Relaxed structures: Im-3m Ta(110) on P63/mmc Mg(0001)

10 cells of Ta(110) on 9 of Mg(0001), with [1-13] along [1-100]; the film is strained by +1.2% and −0.9% in the plane and −0.1% along its normal. The learned potential PET-MAD placed the film on the substrate, for up to three pairs of terminations. DFT then relaxed up to 6 Å on each side of the interface, with the rest of the substrate held and the rest of the film rigid, and the same atoms of each slab alone.

The strained slab of Im-3m Ta(110) alone (Ta50), relaxed in r2SCAN+rVV10:
50
Lattice="0 5.4417 0 -14.1379 -2.7208 0 0 0 22.4" pbc="T T F"
Ta -7.159 -0.471 6.653
Ta -9.986 0.073 6.652
Ta -12.814 0.617 6.653
Ta -0.09 0.889 6.653
Ta -2.917 1.434 6.653
Ta -5.745 1.979 6.653
Ta -8.573 2.522 6.652
Ta -11.4 3.067 6.653
Ta -1.504 3.884 6.653
Ta -4.331 4.427 6.653
Ta -9.279 -1.422 8.878
Ta -12.106 -0.878 8.878
Ta -2.21 -0.062 8.878
Ta -5.037 0.482 8.877
Ta -7.865 1.026 8.878
Ta -10.693 1.57 8.877
Ta -13.52 2.115 8.878
Ta -0.796 2.387 8.877
Ta -3.623 2.931 8.878
Ta -6.451 3.475 8.878
Ta -7.159 -0.471 11.202
Ta -9.987 0.073 11.202
Ta -12.815 0.618 11.202
Ta -0.09 0.89 11.202
Ta -2.918 1.434 11.202
Ta -5.746 1.978 11.202
Ta -8.573 2.522 11.202
Ta -11.401 3.066 11.202
Ta -1.504 3.883 11.202
Ta -4.332 4.427 11.202
Ta -9.276 -1.422 13.562
Ta -12.104 -0.878 13.562
Ta -2.207 -0.061 13.562
Ta -5.035 0.483 13.562
Ta -7.863 1.027 13.562
Ta -10.69 1.571 13.562
Ta -13.518 2.115 13.562
Ta -0.794 2.387 13.562
Ta -3.621 2.932 13.562
Ta -6.449 3.476 13.562
Ta -7.15 -0.468 15.765
Ta -9.978 0.076 15.765
Ta -12.805 0.62 15.765
Ta -0.081 0.892 15.765
Ta -2.909 1.436 15.765
Ta -5.736 1.98 15.765
Ta -8.564 2.525 15.765
Ta -11.392 3.069 15.765
Ta -1.495 3.885 15.765
Ta -4.322 4.429 15.765
